Relaxed point defects in Zr3Sn7O20 (P2/m)

Each is one defect in a periodic cell, named by the atoms that it adds and removes. Nearby atoms may have rearranged, and its site needn't be the most stable one. Unless it was free, the lattice is the bulk crystal's, which may come from another functional.

One Sn vacancy (O120Sn41Zr18, charge -3, atomic moments summing to 0.8 μB), loosely relaxed in r2SCAN:
179
Lattice="-0.0108 0 -9.6037 0 -9.6353 0 -24.0119 0 -0.1109" pbc="T T T"
Zr -23.979 -9.632 -9.674
Sn -14.392 -9.633 -9.658
Zr -23.972 -6.427 -9.674
Sn -14.392 -6.422 -9.657
Zr -24.003 -3.213 -9.702
Sn -14.392 -3.211 -9.658
Zr -19.242 -9.59 -9.601
Zr -19.24 -6.462 -9.604
O -20.015 -8.025 -8.738
O -15.282 -8.028 -8.716
O -10.583 -8.029 -8.74
O -5.835 -8.029 -8.724
O -0.996 -8.03 -8.673
O -20.074 -4.779 -8.716
O -15.279 -4.817 -8.716
O -10.583 -4.817 -8.74
O -5.836 -4.822 -8.722
O -1.042 -4.793 -8.711
O -20.077 -1.642 -8.718
O -15.277 -1.604 -8.717
O -10.582 -1.606 -8.74
O -5.836 -1.601 -8.721
O -1.046 -1.633 -8.714
O -22.613 -6.175 -8.334
O -22.522 -3.213 -8.254
O -22.607 -0.254 -8.345
O -12.933 -9.634 -8.184
O -3.408 -9.629 -8.158
O -17.633 -6.412 -8.18
O -12.934 -6.423 -8.183
O -8.226 -6.424 -8.183
O -3.407 -6.43 -8.158
O -17.629 -3.209 -8.19
O -12.933 -3.211 -8.183
O -8.223 -3.212 -8.184
O -17.634 -0.007 -8.18
O -8.226 0 -8.183
O -3.427 -3.213 -8.147
Sn -16.754 -8.028 -7.251
Sn -12.022 -8.029 -7.258
Sn -7.272 -8.03 -7.262
Sn -21.594 -4.831 -7.295
Sn -12.022 -4.817 -7.259
Sn -7.272 -4.818 -7.261
Sn -21.594 -1.595 -7.293
Sn -12.022 -1.605 -7.259
Sn -7.273 -1.605 -7.26
Sn -2.424 -8.03 -7.224
Sn -16.742 -4.813 -7.242
Sn -2.439 -4.816 -7.236
Sn -16.74 -1.605 -7.243
Sn -2.439 -1.608 -7.236
O -15.772 -9.628 -6.335
O -15.772 -6.426 -6.336
O -11.071 -6.423 -6.35
O -6.365 -6.424 -6.329
O -1.551 -6.413 -6.285
O -20.668 -3.213 -6.331
O -15.753 -3.209 -6.347
O -11.073 -3.211 -6.348
O -6.365 -3.211 -6.33
O -1.554 -3.212 -6.278
O -11.071 0.001 -6.35
O -6.366 0.001 -6.329
O -1.551 -0.011 -6.286
O -20.592 -6.174 -6.234
O -20.586 -0.244 -6.248
O -23.185 -8.032 -5.851
O -23.112 -4.779 -5.867
O -23.115 -1.644 -5.868
O -18.188 -8.027 -5.803
O -13.418 -8.028 -5.756
O -8.719 -8.029 -5.785
O -3.939 -8.03 -5.798
O -18.138 -4.79 -5.763
O -13.418 -4.819 -5.757
O -8.718 -4.817 -5.785
O -3.944 -4.819 -5.802
O -18.141 -1.627 -5.768
O -13.418 -1.602 -5.758
O -8.719 -1.606 -5.785
O -3.944 -1.605 -5.802
Zr -23.949 -9.596 -4.982
Zr -23.947 -6.466 -4.984
Zr -19.218 -9.631 -4.912
Zr -19.209 -6.425 -4.91
Sn -9.647 -6.423 -4.866
Zr -19.184 -3.209 -4.884
Sn -9.648 -3.212 -4.865
Sn -9.648 0.001 -4.866
Sn -14.382 -9.633 -4.839
Sn -14.383 -6.423 -4.84
Zr -4.836 -6.424 -4.832
Sn -14.376 -3.211 -4.842
Zr -4.835 -3.211 -4.834
Zr -0.033 -3.212 -4.774
Zr -4.836 0 -4.832
O -20.072 -8.028 -3.878
O -15.269 -8.028 -3.907
O -10.576 -8.029 -3.941
O -5.833 -8.029 -3.918
O -0.974 -8.03 -3.853
O -15.267 -4.813 -3.909
O -10.576 -4.818 -3.941
O -5.828 -4.816 -3.915
O -0.98 -4.827 -3.865
O -15.267 -1.608 -3.909
O -10.576 -1.605 -3.941
O -5.829 -1.607 -3.914
O -0.981 -1.598 -3.863
O -20.041 -4.794 -3.836
O -20.035 -1.629 -3.833
O -22.482 -6.421 -3.464
O -22.485 -3.21 -3.47
O -22.481 -0.003 -3.464
O -3.397 -9.634 -3.356
O -17.615 -6.417 -3.407
O -12.92 -6.423 -3.375
O -8.225 -6.424 -3.386
O -3.397 -6.426 -3.356
O -17.628 -3.211 -3.394
O -12.916 -3.211 -3.377
O -8.224 -3.212 -3.387
O -3.387 -3.213 -3.36
O -17.616 -0.003 -3.409
O -12.919 0.001 -3.375
O -8.225 0 -3.387
Sn -21.589 -8.029 -2.491
Sn -16.773 -8.028 -2.455
Sn -12.009 -8.029 -2.453
Sn -7.277 -8.03 -2.462
Sn -21.592 -4.816 -2.489
Sn -16.762 -4.823 -2.453
Sn -12.008 -4.817 -2.452
Sn -7.277 -4.818 -2.463
Sn -21.587 -1.605 -2.491
Sn -16.764 -1.598 -2.454
Sn -12.008 -1.604 -2.452
Sn -7.278 -1.605 -2.463
Sn -2.396 -8.03 -2.418
Sn -2.404 -4.825 -2.419
Sn -2.406 -1.601 -2.418
O -15.773 -9.632 -1.536
O -11.061 -9.634 -1.542
O -20.699 -6.419 -1.517
O -15.773 -6.424 -1.535
O -11.06 -6.423 -1.542
O -6.366 -6.424 -1.534
O -1.559 -6.42 -1.455
O -20.695 -3.211 -1.51
O -15.783 -3.21 -1.531
O -11.06 -3.211 -1.541
O -6.371 -3.211 -1.532
O -1.544 -3.212 -1.47
O -20.698 -0.001 -1.516
O -6.366 0 -1.534
O -1.56 -0.005 -1.456
O -23.148 -4.793 -1.151
O -23.108 -8.029 -1.104
O -23.142 -1.628 -1.148
O -18.197 -8.027 -1.017
O -13.41 -8.027 -0.955
O -8.714 -8.029 -0.979
O -3.944 -8.03 -1.008
O -18.191 -4.824 -1.008
O -13.413 -4.815 -0.959
O -8.713 -4.818 -0.979
O -3.945 -4.812 -1.005
O -18.191 -1.594 -1.007
O -13.413 -1.606 -0.959
O -8.714 -1.605 -0.979
O -3.945 -1.611 -1.005
Zr -4.833 -9.634 -0.051
Sn -9.638 -6.423 -0.055
Zr -4.832 -6.425 -0.052
Zr -19.132 -3.21 -0.097
Sn -9.637 -3.212 -0.055
Sn -9.639 0.001 -0.055
Zr -4.844 -3.211 -0.047

One interstitial O atom (O121Sn42Zr18, charge -2), loosely relaxed in r2SCAN:
181
Lattice="-0.0108 0 -9.6037 0 -9.6353 0 -24.0119 0 -0.1109" pbc="T T T"
Sn -14.387 -6.427 -9.665
Sn -14.387 -3.21 -9.665
Sn -14.389 -0.001 -9.666
Zr -19.457 0 -9.57
Zr -23.756 -9.631 -9.442
O -21.619 -0.019 -8.915
O -20.117 -4.817 -8.771
O -15.289 -8.034 -8.732
O -10.573 -8.031 -8.738
O -5.795 -8.039 -8.719
O -0.964 -8.016 -8.666
O -15.25 -4.819 -8.713
O -10.573 -4.818 -8.736
O -5.805 -4.816 -8.715
O -0.965 -4.816 -8.668
O -15.289 -1.602 -8.732
O -10.574 -1.606 -8.738
O -5.795 -1.595 -8.719
O -0.953 -1.611 -8.653
O -19.948 -7.873 -8.57
O -19.929 -1.768 -8.565
O -22.533 -6.449 -8.239
O -17.595 -6.395 -8.223
O -12.929 -6.428 -8.193
O -8.2 -6.427 -8.199
O -3.367 -6.412 -8.172
O -22.527 -3.184 -8.242
O -17.59 -3.243 -8.226
O -12.929 -3.209 -8.193
O -8.2 -3.209 -8.199
O -3.365 -3.22 -8.174
O -17.706 0 -8.204
O -12.932 -0.001 -8.193
O -8.203 -0.001 -8.193
O -3.373 0 -8.183
O -23.265 -9.603 -7.33
Sn -21.612 -8.062 -7.321
Sn -16.782 -8.04 -7.29
Sn -12.021 -8.033 -7.26
Sn -7.257 -8.032 -7.264
Sn -21.589 -4.818 -7.307
Sn -12.023 -4.819 -7.262
Sn -7.268 -4.818 -7.266
Sn -21.6 -1.574 -7.325
Sn -16.781 -1.596 -7.289
Sn -12.021 -1.604 -7.26
Sn -7.257 -1.604 -7.264
Sn -2.436 -8.026 -7.236
Sn -16.709 -4.819 -7.248
Sn -2.409 -4.817 -7.215
Sn -2.436 -1.607 -7.234
O -20.648 -6.398 -6.364
O -20.65 -3.237 -6.36
O -20.661 0 -6.352
O -15.804 -6.444 -6.327
O -11.083 -6.424 -6.343
O -6.353 -6.419 -6.326
O -1.519 -6.433 -6.273
O -15.804 -3.192 -6.327
O -11.083 -3.212 -6.343
O -6.353 -3.216 -6.326
O -1.522 -3.201 -6.272
O -15.817 0 -6.347
O -11.076 0 -6.348
O -6.348 0 -6.322
O -1.676 -9.634 -6.183
O -23.094 -4.815 -5.87
O -18.216 -8.035 -5.815
O -13.44 -8.04 -5.769
O -8.712 -8.029 -5.793
O -3.955 -8.01 -5.823
O -18.187 -4.816 -5.816
O -13.448 -4.818 -5.779
O -8.72 -4.818 -5.796
O -3.913 -4.817 -5.785
O -18.216 -1.601 -5.816
O -13.44 -1.597 -5.769
O -8.713 -1.607 -5.793
O -3.956 -1.624 -5.823
O -22.879 -7.848 -5.674
O -22.895 -1.774 -5.706
Zr -23.879 -9.627 -5.199
Zr -19.186 -6.421 -4.911
Sn -14.385 -6.435 -4.855
Sn -9.643 -6.425 -4.87
Zr -19.186 -3.213 -4.908
Sn -14.385 -3.202 -4.856
Sn -9.643 -3.212 -4.87
Zr -19.186 0 -4.861
Sn -9.642 0 -4.873
Zr -4.8 -9.634 -4.837
Zr -4.834 -6.426 -4.824
Zr -0.013 -6.416 -4.753
Zr -4.834 -3.207 -4.824
Zr -0.011 -3.209 -4.757
Sn -14.413 -0.001 -4.848
O -20.125 -8.004 -3.963
O -20.125 -1.628 -3.962
O -0.919 -8.079 -3.924
O -15.304 -8.029 -3.907
O -10.568 -8.031 -3.944
O -5.802 -8.038 -3.906
O -20.1 -4.818 -3.919
O -15.284 -4.819 -3.932
O -10.566 -4.819 -3.942
O -5.795 -4.817 -3.889
O -15.305 -1.609 -3.907
O -10.568 -1.606 -3.944
O -5.803 -1.595 -3.906
O -0.915 -1.549 -3.923
O -0.978 -4.81 -3.836
O -22.52 -9.634 -3.502
O -3.338 -6.452 -3.368
O -17.664 -6.429 -3.392
O -12.926 -6.425 -3.389
O -8.204 -6.423 -3.398
O -22.555 -3.25 -3.356
O -17.666 -3.208 -3.391
O -12.926 -3.213 -3.389
O -8.204 -3.214 -3.398
O -3.338 -3.178 -3.368
O -17.655 -0.001 -3.413
O -12.933 -0.001 -3.387
O -8.212 -0.001 -3.393
O -3.351 -9.634 -3.345
O -22.559 -6.377 -3.347
Sn -21.625 -8.035 -2.537
Sn -12.009 -8.033 -2.464
Sn -7.272 -8.032 -2.468
Sn -16.738 -4.818 -2.484
Sn -12.005 -4.818 -2.463
Sn -7.275 -4.818 -2.46
Sn -21.625 -1.595 -2.535
Sn -12.009 -1.604 -2.464
Sn -7.272 -1.604 -2.468
Sn -2.315 -8.066 -2.42
Sn -16.791 -8.039 -2.425
Sn -21.554 -4.814 -2.445
Sn -2.442 -4.814 -2.431
Sn -16.79 -1.598 -2.427
Sn -2.313 -1.565 -2.421
O -20.579 -9.633 -1.716
O -20.645 -6.453 -1.554
O -20.645 -3.177 -1.553
O -15.812 -6.428 -1.525
O -11.07 -6.425 -1.543
O -6.355 -6.425 -1.53
O -1.49 -6.406 -1.496
O -15.814 -3.209 -1.523
O -11.07 -3.211 -1.543
O -6.354 -3.21 -1.531
O -1.493 -3.223 -1.491
O -15.798 -0.001 -1.538
O -11.068 -0.001 -1.543
O -6.351 0 -1.535
O -1.45 -9.633 -1.407
O -18.261 -8.086 -0.999
O -23.062 -8.036 -1.04
O -13.428 -8.03 -0.977
O -8.711 -8.03 -0.988
O -3.889 -8.012 -1.008
O -23.031 -4.813 -0.999
O -18.165 -4.823 -1.033
O -13.436 -4.818 -0.988
O -8.714 -4.818 -0.985
O -3.921 -4.817 -1.008
O -23.07 -1.596 -1.046
O -13.428 -1.607 -0.977
O -8.711 -1.606 -0.988
O -3.888 -1.621 -1.009
O -18.261 -1.549 -1
Zr -24.008 -6.431 -0.13
Zr -19.116 -6.429 -0.1
Sn -9.638 -6.425 -0.058
Zr -24.007 -3.199 -0.128
Zr -19.109 -3.211 -0.104
Sn -9.638 -3.211 -0.058
Sn -9.636 -0.001 -0.058
Zr -4.797 0.001 -0.089
Zr -4.836 -6.431 -0.047
Zr -4.835 -3.201 -0.048

One interstitial O atom (O121Sn42Zr18, charge -1, atomic moments summing to 0.9 μB), loosely relaxed in r2SCAN:
181
Lattice="-0.0108 0 -9.6037 0 -9.6353 0 -24.0119 0 -0.1109" pbc="T T T"
Zr -19.159 -6.452 -9.679
Sn -14.369 -6.436 -9.658
Sn -14.38 -3.22 -9.654
Sn -14.376 -0.011 -9.658
Zr -23.918 -9.62 -9.575
Zr -19.321 -0.038 -9.601
O -1.089 -7.963 -8.781
O -20.093 -4.826 -8.751
O -21.92 -0.366 -8.839
O -20.106 -7.983 -8.669
O -15.289 -8.042 -8.73
O -10.571 -8.031 -8.736
O -5.797 -8.036 -8.717
O -15.268 -4.836 -8.719
O -10.571 -4.819 -8.736
O -5.806 -4.798 -8.718
O -0.972 -4.811 -8.675
O -15.292 -1.611 -8.728
O -10.573 -1.608 -8.738
O -5.795 -1.591 -8.722
O -19.872 -1.751 -8.581
O -0.928 -1.606 -8.622
O -22.488 -3.241 -8.262
O -8.202 -9.633 -8.19
O -22.537 -6.418 -8.231
O -17.644 -6.431 -8.193
O -12.927 -6.432 -8.184
O -8.196 -6.423 -8.197
O -17.593 -3.255 -8.227
O -12.933 -3.216 -8.181
O -8.202 -3.205 -8.193
O -3.36 -3.204 -8.168
O -17.683 -0.003 -8.196
O -12.931 -0.005 -8.183
O -3.374 -0.002 -8.172
O -3.398 -6.388 -8.146
O -23.288 -9.194 -7.54
Sn -21.614 -7.996 -7.253
Sn -16.75 -8.048 -7.269
Sn -12.01 -8.036 -7.256
Sn -7.258 -8.029 -7.264
Sn -2.45 -8.009 -7.252
Sn -21.595 -4.837 -7.302
Sn -12.011 -4.823 -7.257
Sn -7.265 -4.811 -7.267
Sn -21.51 -1.681 -7.312
Sn -16.766 -1.616 -7.275
Sn -12.011 -1.609 -7.257
Sn -7.256 -1.6 -7.266
Sn -16.718 -4.836 -7.249
Sn -2.415 -4.806 -7.218
Sn -2.437 -1.597 -7.222
O -20.616 -6.399 -6.367
O -20.697 -0.008 -6.372
O -6.345 -9.631 -6.323
O -15.807 -6.447 -6.317
O -11.079 -6.428 -6.336
O -6.344 -6.415 -6.333
O -1.498 -6.428 -6.284
O -20.647 -3.27 -6.326
O -15.81 -3.212 -6.318
O -11.081 -3.215 -6.337
O -6.344 -3.208 -6.329
O -1.512 -3.196 -6.276
O -15.818 -0.016 -6.33
O -11.074 -0.003 -6.34
O -1.581 -9.609 -6.25
O -23.083 -4.813 -5.855
O -22.991 -1.671 -5.887
O -18.22 -8.047 -5.819
O -13.442 -8.044 -5.774
O -8.708 -8.028 -5.79
O -3.93 -8.017 -5.807
O -18.186 -4.819 -5.801
O -13.446 -4.828 -5.779
O -8.712 -4.817 -5.792
O -3.901 -4.804 -5.779
O -18.232 -1.617 -5.824
O -13.44 -1.607 -5.773
O -8.709 -1.606 -5.791
O -3.927 -1.6 -5.798
O -22.868 -7.833 -5.592
Zr -23.888 -9.577 -5.137
Zr -19.153 -6.429 -4.883
Sn -9.635 -6.423 -4.865
Zr -24.004 -3.179 -4.908
Zr -19.161 -3.225 -4.858
Sn -14.373 -3.215 -4.857
Sn -9.635 -3.212 -4.866
Zr -19.183 -0.007 -4.872
Sn -9.634 -0.001 -4.867
Zr -4.825 -9.625 -4.829
Sn -14.372 -6.442 -4.849
Zr -4.832 -6.416 -4.839
Zr -4.839 -3.199 -4.83
Sn -14.392 -0.01 -4.847
Zr -0.043 -6.383 -4.725
O -0.935 -8.072 -3.907
O -20.112 -8.023 -3.942
O -15.302 -8.04 -3.914
O -10.564 -8.031 -3.94
O -5.796 -8.02 -3.902
O -20.085 -4.834 -3.903
O -15.285 -4.828 -3.929
O -10.565 -4.819 -3.94
O -5.789 -4.811 -3.893
O -20.111 -1.617 -3.937
O -15.3 -1.619 -3.916
O -10.566 -1.607 -3.941
O -5.804 -1.593 -3.906
O -0.884 -1.527 -3.916
O -0.969 -4.746 -3.847
O -22.497 -9.63 -3.494
O -8.204 -9.632 -3.391
O -17.652 -6.446 -3.385
O -12.926 -6.43 -3.38
O -8.199 -6.419 -3.394
O -3.33 -6.426 -3.38
O -22.495 -3.229 -3.441
O -17.66 -3.227 -3.371
O -12.927 -3.217 -3.383
O -8.2 -3.21 -3.393
O -3.336 -3.168 -3.374
O -17.661 -0.011 -3.408
O -12.931 -0.005 -3.38
O -3.347 -9.627 -3.348
O -22.561 -6.375 -3.338
Sn -21.614 -8.026 -2.517
Sn -12 -8.036 -2.459
Sn -7.269 -8.026 -2.464
Sn -21.565 -4.807 -2.458
Sn -16.716 -4.84 -2.464
Sn -11.999 -4.822 -2.459
Sn -7.267 -4.812 -2.46
Sn -21.629 -1.597 -2.514
Sn -12.002 -1.609 -2.46
Sn -7.269 -1.601 -2.462
Sn -16.766 -8.053 -2.428
Sn -2.36 -8.039 -2.421
Sn -2.443 -4.794 -2.43
Sn -16.756 -1.609 -2.44
Sn -2.329 -1.569 -2.437
O -20.639 -6.441 -1.552
O -20.648 -0.007 -1.599
O -6.343 -9.63 -1.536
O -15.802 -6.447 -1.517
O -11.07 -6.427 -1.536
O -6.355 -6.42 -1.526
O -1.459 -6.389 -1.543
O -20.652 -3.181 -1.537
O -15.817 -3.223 -1.509
O -11.07 -3.214 -1.537
O -6.344 -3.204 -1.533
O -1.508 -3.209 -1.476
O -15.795 -0.012 -1.53
O -11.069 -0.004 -1.537
O -1.465 -9.622 -1.435
O -23.165 -1.621 -1.15
O -18.238 -8.098 -0.982
O -23.039 -8.033 -1.018
O -13.426 -8.04 -0.974
O -8.71 -8.03 -0.986
O -3.888 -7.999 -0.998
O -18.176 -4.871 -1.031
O -23.047 -4.796 -1.031
O -13.437 -4.824 -0.984
O -8.709 -4.816 -0.984
O -3.915 -4.817 -1.002
O -18.233 -1.573 -1.02
O -13.432 -1.617 -0.976
O -8.707 -1.605 -0.984
O -3.88 -1.604 -1.007
Zr -4.805 -9.629 -0.081
Sn -9.63 -6.424 -0.056
Zr -24.003 -3.195 -0.126
Zr -19.092 -3.247 -0.116
Sn -9.631 -3.212 -0.056
Zr -4.825 -3.192 -0.053
Sn -9.631 -0.001 -0.055
Zr -4.85 -6.418 -0.038
Zr -0.009 -6.414 -0.02

One interstitial Zr atom (O120Sn42Zr19, charge +4), loosely relaxed in r2SCAN:
181
Lattice="-0.0108 0 -9.6037 0 -9.6353 0 -24.0119 0 -0.1109" pbc="T T T"
Sn -14.333 -6.42 -9.665
Sn -14.333 -3.213 -9.665
Zr -21.613 -0.006 -9.694
Sn -14.361 -9.634 -9.633
Zr -19.207 -6.413 -9.646
Zr -19.204 -3.222 -9.649
Zr -0.664 -0.001 -9.394
O -20.232 -8.237 -8.904
O -20.228 -1.398 -8.903
O -20.185 -4.815 -8.774
O -15.32 -4.817 -8.766
O -15.295 -8.013 -8.728
O -10.554 -8.03 -8.725
O -10.547 -4.817 -8.72
O -5.809 -4.817 -8.683
O -0.877 -4.817 -8.664
O -15.294 -1.619 -8.728
O -10.554 -1.604 -8.725
O -5.736 -8.069 -8.647
O -0.98 -7.866 -8.575
O -0.981 -1.767 -8.572
O -5.736 -1.565 -8.646
O -3.037 -9.634 -8.391
O -17.609 -9.634 -8.155
O -22.484 -6.479 -8.197
O -17.724 -6.456 -8.175
O -12.919 -6.423 -8.196
O -8.173 -6.431 -8.229
O -3.375 -6.411 -8.163
O -22.484 -3.152 -8.196
O -17.722 -3.177 -8.177
O -12.92 -3.211 -8.196
O -8.173 -3.204 -8.23
O -3.374 -3.224 -8.164
O -12.928 0.001 -8.183
O -8.178 0 -8.224
O -22.715 0 -8.006
Sn -11.985 -8.026 -7.264
Sn -7.299 -8.033 -7.263
Sn -21.623 -4.816 -7.284
Sn -16.719 -4.816 -7.298
Sn -11.988 -4.817 -7.264
Sn -7.313 -4.817 -7.261
Sn -2.457 -4.817 -7.254
Sn -11.986 -1.608 -7.264
Sn -7.299 -1.602 -7.263
Sn -16.648 -8.002 -7.217
Sn -2.517 -7.991 -7.175
Sn -16.648 -1.63 -7.217
Sn -2.518 -1.643 -7.176
Sn -21.575 -7.973 -7.087
Sn -21.576 -1.661 -7.082
O -20.627 -9.634 -6.367
O -20.572 -6.378 -6.389
O -20.573 -3.256 -6.386
O -15.796 -9.633 -6.301
O -11.108 -9.634 -6.313
O -1.483 -9.634 -6.332
O -15.817 -6.389 -6.303
O -11.093 -6.422 -6.325
O -6.362 -6.423 -6.331
O -1.536 -6.407 -6.257
O -15.817 -3.243 -6.303
O -11.093 -3.211 -6.325
O -6.361 -3.211 -6.331
O -1.537 -3.227 -6.256
O -6.389 0.001 -6.301
O -18.191 -4.816 -5.853
O -3.952 -8.07 -5.782
O -18.171 -8.039 -5.825
O -13.459 -8.009 -5.82
O -8.734 -8.027 -5.799
O -23.082 -4.817 -5.835
O -13.443 -4.817 -5.803
O -8.733 -4.817 -5.794
O -3.918 -4.818 -5.794
O -18.17 -1.595 -5.824
O -13.459 -1.623 -5.82
O -8.734 -1.607 -5.799
O -3.952 -1.565 -5.782
O -23.036 -8.009 -5.712
O -23.037 -1.626 -5.71
Zr -19.048 -9.634 -4.875
Sn -14.286 -9.634 -4.893
Zr -19.054 -6.401 -4.884
Sn -14.327 -6.407 -4.857
Sn -9.65 -6.423 -4.86
Zr -4.897 -6.405 -4.857
Zr -19.053 -3.231 -4.883
Sn -14.327 -3.226 -4.857
Sn -9.65 -3.211 -4.86
Zr -4.897 -3.229 -4.857
Sn -9.644 0.001 -4.862
Zr -0.101 -6.4 -4.784
Zr -0.104 -3.234 -4.782
Zr -4.973 0 -4.792
Zr -0.102 0.001 -4.797
O -20.122 -8.011 -4.062
O -20.123 -1.621 -4.063
O -15.261 -8.049 -3.95
O -15.261 -1.584 -3.95
O -10.549 -8.031 -3.918
O -5.791 -7.996 -3.86
O -20.082 -4.817 -3.943
O -15.282 -4.816 -3.924
O -10.556 -4.817 -3.923
O -5.801 -4.817 -3.889
O -10.549 -1.603 -3.918
O -5.791 -1.639 -3.86
O -0.986 -8.041 -3.847
O -0.962 -4.818 -3.808
O -0.986 -1.592 -3.845
O -22.536 -9.634 -3.41
O -22.592 -6.381 -3.386
O -17.626 -6.411 -3.398
O -12.919 -6.425 -3.379
O -8.192 -6.421 -3.408
O -3.349 -6.386 -3.376
O -22.593 -3.256 -3.389
O -17.628 -3.222 -3.396
O -12.918 -3.208 -3.379
O -8.192 -3.214 -3.408
O -3.348 -3.248 -3.377
O -12.911 0.001 -3.394
O -8.163 0 -3.422
O -3.381 0 -3.371
O -17.67 -9.634 -3.326
Sn -21.586 -7.975 -2.692
Sn -21.589 -1.661 -2.696
Sn -16.639 -7.993 -2.495
Sn -11.99 -8.031 -2.456
Sn -7.308 -8.021 -2.456
Sn -2.513 -8.001 -2.463
Sn -21.542 -4.816 -2.499
Sn -11.986 -4.816 -2.455
Sn -7.302 -4.817 -2.458
Sn -16.639 -1.638 -2.495
Sn -11.99 -1.602 -2.456
Sn -7.308 -1.614 -2.456
Sn -2.513 -1.633 -2.462
Sn -16.697 -4.816 -2.427
Sn -2.445 -4.817 -2.37
O -20.463 -9.633 -1.761
O -20.679 -6.48 -1.582
O -20.677 -3.152 -1.585
O -11.102 -9.634 -1.507
O -1.432 -6.459 -1.489
O -15.796 -6.41 -1.509
O -11.104 -6.429 -1.506
O -6.367 -6.422 -1.508
O -15.798 -3.221 -1.508
O -11.104 -3.204 -1.506
O -6.367 -3.212 -1.508
O -1.433 -3.175 -1.489
O -6.335 0.001 -1.534
O -1.549 0.001 -1.514
O -16.051 -9.634 -1.324
O -18.168 -7.885 -1.077
O -18.168 -1.745 -1.078
O -13.508 -8.052 -1.036
O -8.727 -8.033 -0.993
O -3.906 -8.005 -0.987
O -22.97 -4.816 -1.002
O -18.279 -4.818 -1.007
O -13.442 -4.816 -0.994
O -8.736 -4.817 -0.999
O -13.508 -1.581 -1.035
O -8.727 -1.6 -0.993
O -3.906 -1.63 -0.987
O -22.952 -8.234 -0.877
O -3.882 -4.817 -0.937
O -22.952 -1.401 -0.879
Zr -18.561 -9.633 -0.248
Zr -23.96 -6.411 -0.141
Sn -9.64 -6.423 -0.059
Zr -23.963 -3.222 -0.139
Sn -9.64 -3.211 -0.06
Sn -9.642 0.001 -0.057
Zr -4.875 0.001 -0.094
Zr -4.908 -6.419 -0.026
Zr -4.909 -3.214 -0.026
